Relaxed surfaces of Mg3N7Zr4 (I4/mmm)

Miller indices refer to the conventional cell with roughly a = 3.2 Å, c = 31.3 Å. A slab's termination, or an adsorbate's site, needn't be the most stable one. Unless it was free, the lattice is the bulk crystal's, which may come from another functional.

A (001) slab with H added as an adsorbate (HMg12N28Zr16), relaxed in r2SCAN with the first 32 atoms held:
57
Lattice="6.3999 0 0 0 6.3999 0 0 0 28.4236" pbc="T T F"
N 0 0 6.281
N 3.2 0 6.281
N 0 3.2 6.281
N 3.2 3.2 6.281
Zr 1.6 1.6 6.468
Zr 4.8 1.6 6.468
Zr 1.6 4.8 6.468
Zr 4.8 4.8 6.468
N 1.6 1.6 8.483
N 4.8 1.6 8.483
N 1.6 4.8 8.483
N 4.8 4.8 8.483
Mg 0 0 8.565
Mg 3.2 0 8.565
Mg 0 3.2 8.565
Mg 3.2 3.2 8.565
N 0 0 10.74
N 3.2 0 10.74
N 0 3.2 10.74
N 3.2 3.2 10.74
Zr 1.6 1.6 10.806
Zr 4.8 1.6 10.806
Zr 1.6 4.8 10.806
Zr 4.8 4.8 10.806
Mg 0 0 12.962
Mg 3.2 0 12.962
N 1.6 1.6 12.962
N 4.8 1.6 12.962
Mg 0 3.2 12.962
Mg 3.2 3.2 12.962
N 1.6 4.8 12.962
N 4.8 4.8 12.962
Zr 1.6 1.6 15.094
Zr 4.8 1.6 15.094
Zr 1.6 4.8 15.094
Zr 4.8 4.8 15.094
N 0 0 15.182
N 3.2 0 15.199
N 0 3.2 15.199
N 3.2 3.2 15.206
Mg 0 0 17.297
Mg 3.2 3.2 17.347
Mg 3.2 0 17.373
Mg 0 3.2 17.373
N 1.58 1.58 17.492
N 4.82 1.58 17.492
N 1.58 4.82 17.492
N 4.82 4.82 17.492
Zr 1.635 1.635 19.48
Zr 4.765 1.635 19.48
Zr 1.635 4.765 19.48
Zr 4.765 4.765 19.48
N 3.2 0 19.701
N 0 3.2 19.701
N 3.2 3.2 19.655
N 0 0 19.929
H 0 0 20.96

A (001) slab with H added as an adsorbate (HMg12N28Zr16), relaxed in r2SCAN with the first 32 atoms held:
57
Lattice="6.3999 0 0 0 6.3999 0 0 0 28.4236" pbc="T T F"
N 0 0 6.281
N 3.2 0 6.281
N 0 3.2 6.281
N 3.2 3.2 6.281
Zr 1.6 1.6 6.468
Zr 4.8 1.6 6.468
Zr 1.6 4.8 6.468
Zr 4.8 4.8 6.468
N 1.6 1.6 8.483
N 4.8 1.6 8.483
N 1.6 4.8 8.483
N 4.8 4.8 8.483
Mg 0 0 8.565
Mg 3.2 0 8.565
Mg 0 3.2 8.565
Mg 3.2 3.2 8.565
N 0 0 10.74
N 3.2 0 10.74
N 0 3.2 10.74
N 3.2 3.2 10.74
Zr 1.6 1.6 10.806
Zr 4.8 1.6 10.806
Zr 1.6 4.8 10.806
Zr 4.8 4.8 10.806
Mg 0 0 12.962
Mg 3.2 0 12.962
N 1.6 1.6 12.962
N 4.8 1.6 12.962
Mg 0 3.2 12.962
Mg 3.2 3.2 12.962
N 1.6 4.8 12.962
N 4.8 4.8 12.962
Zr 4.8 1.6 15.14
Zr 1.6 4.8 15.14
Zr 1.6 1.6 15.219
N 3.208 3.208 15.174
N 6.391 3.208 15.173
Zr 4.8 4.8 15.17
N 3.208 6.391 15.173
N 6.391 6.391 15.174
N 1.6 1.6 17.333
Mg 0.04 0.04 17.381
Mg 3.159 0.04 17.381
N 4.799 1.599 17.423
Mg 0.04 3.159 17.381
Mg 3.16 3.16 17.381
N 1.599 4.799 17.423
N 4.8 4.8 17.408
Zr 4.799 4.799 19.425
Zr 4.798 1.6 19.453
Zr 1.6 4.798 19.453
N 3.202 3.202 19.599
N 6.397 3.201 19.6
N 3.201 6.397 19.6
N 6.398 6.398 19.601
Zr 1.598 1.598 19.769
H 1.607 1.607 21.696
